Tetragonal CaLaIr4As4 from first principles

CaLaIr4As4 was built from CaLaCo4P4 (P4/mmm; itself a constructed crystal) by replacing Co by Ir, then replacing P by As.

Method
The geometry is from r2SCAN (VASP, 450 eV cutoff) under symmetry constraints. Single-point runs followed with the hybrid HSE06 (VASP). Values from PBEsol (VASP) and the machine-learned potential PET-MAD-S 1.6 follow a separate relaxation.

Computing times, on virtual CPUs of a shared Intel Xeon server
Method | k-points | One run
r2SCAN (VASP) | 7×7×3 | not given
r2SCAN (GPAW) | 7×7×3 | 9.4 min on 8 CPUs
PBEsol (VASP) | 7×7×3 | not given
LAK (VASP) | 7×7×3 | not given
HSE06 (VASP) | 8×8×4 | not given
PET-MAD-S 1.6 | n/a | under 1 s on 1 CPU
One run is the wall time to compute the 10-atom cell from scratch, at fixed geometry with those k-points, plus any analysis of its bands, orbitals and charges, which differs between methods. HSE06 (VASP) takes its exact exchange from every second k-point along each axis.

HSE06 tends to make a metal's bands too wide and its moments too large, so a GGA is often nearer to measurement. The density of states is a broadened average over interpolated bands, and can be 20% or more from the value at the Fermi level itself.

Structure
Tetragonal, P4/mmm (No. 123), with a = 4.044 Å, c = 11.856 Å
As 2g (0, 0, 0.3663), 2h (1/2, 1/2, 0.1292)
Ca 1a (0, 0, 0)
Ir 4i (0, 1/2, 0.2470)
La 1d (1/2, 1/2, 1/2)

Properties
Method | Formation energy (eV/atom) | Volume per atom (Å³) | Density of states at E_F (states/eV per atom)
r2SCAN | −0.725 | 19.39 | 0.46
HSE06 | n/a | n/a | 0.31
PBEsol | −0.627 | 18.84 | 0.53
PET-MAD-S 1.6 | −0.717 | 19.10 | n/a

It has no band gap in r2SCAN. It has none in HSE06 either.

Stability
At 0 K, PET-MAD-S 1.6 finds a vibration that is very soft or unstable.